Relaxed surfaces of LaPtAl2 (Cmcm)

Miller indices refer to the conventional cell with roughly a = 4.3 Å, b = 10.9 Å, c = 7.1 Å. A slab's termination, or an adsorbate's site, needn't be the most stable one. Unless it was free, the lattice is the bulk crystal's, which may come from another functional.

A (010) slab (8 Al, 4 La and 4 Pt atoms), relaxed in RPBE:
16
Lattice="4.2844 0 0 0 7.1811 0 0 0 25.7295" pbc="T T F"
La 0 5.386 8.041
Al 2.142 0.428 9.106
Al 2.142 3.163 9.106
Pt 0 1.795 9.652
Pt 2.142 5.386 10.449
Al 0 3.993 11.03
Al 0 6.779 11.03
La 2.142 1.795 12.227
La 2.142 5.386 13.502
Al 0 0.402 14.699
Al 0 3.189 14.699
Pt 2.142 1.795 15.281
Pt 0 5.386 16.077
Al 2.142 4.018 16.623
Al 2.142 6.754 16.623
La 0 1.795 17.689

A (010) slab with N added as an adsorbate (16 Al, 8 La, 1 N and 8 Pt atoms), relaxed in RPBE with the first 18 atoms held:
33
Lattice="4.2844 7.1811 0 -4.2844 7.1811 0 0 0 25.7295" pbc="T T F"
La 0 5.386 6.791
La 0 12.567 6.791
Al -2.142 7.609 7.856
Al 2.142 7.609 7.856
Al -2.142 10.344 7.856
Al 2.142 10.344 7.856
Pt 0 1.795 8.402
Pt 0 8.976 8.402
Pt -2.142 5.386 9.199
Pt 2.142 5.386 9.199
Al 0 3.993 9.78
Al 0 6.779 9.78
Al 0 11.174 9.78
Al 0 13.96 9.78
La -2.142 8.976 10.977
La 2.142 8.976 10.977
La -2.142 5.386 12.252
La 2.142 5.386 12.252
Al 0.017 0.434 13.532
Al 0.005 3.203 13.533
Al -0.017 7.615 13.532
Al -0.005 10.384 13.533
Pt 2.142 8.999 13.948
Pt -2.142 9.01 14.058
Pt -0.007 5.404 14.851
Pt 0.007 12.585 14.851
Al -2.142 6.81 15.338
Al 2.142 6.778 15.298
Al 2.142 4.038 15.355
Al -2.142 4.089 15.46
La -0.189 1.977 16.669
La 0.189 9.158 16.669
N 2.142 10.123 16.993
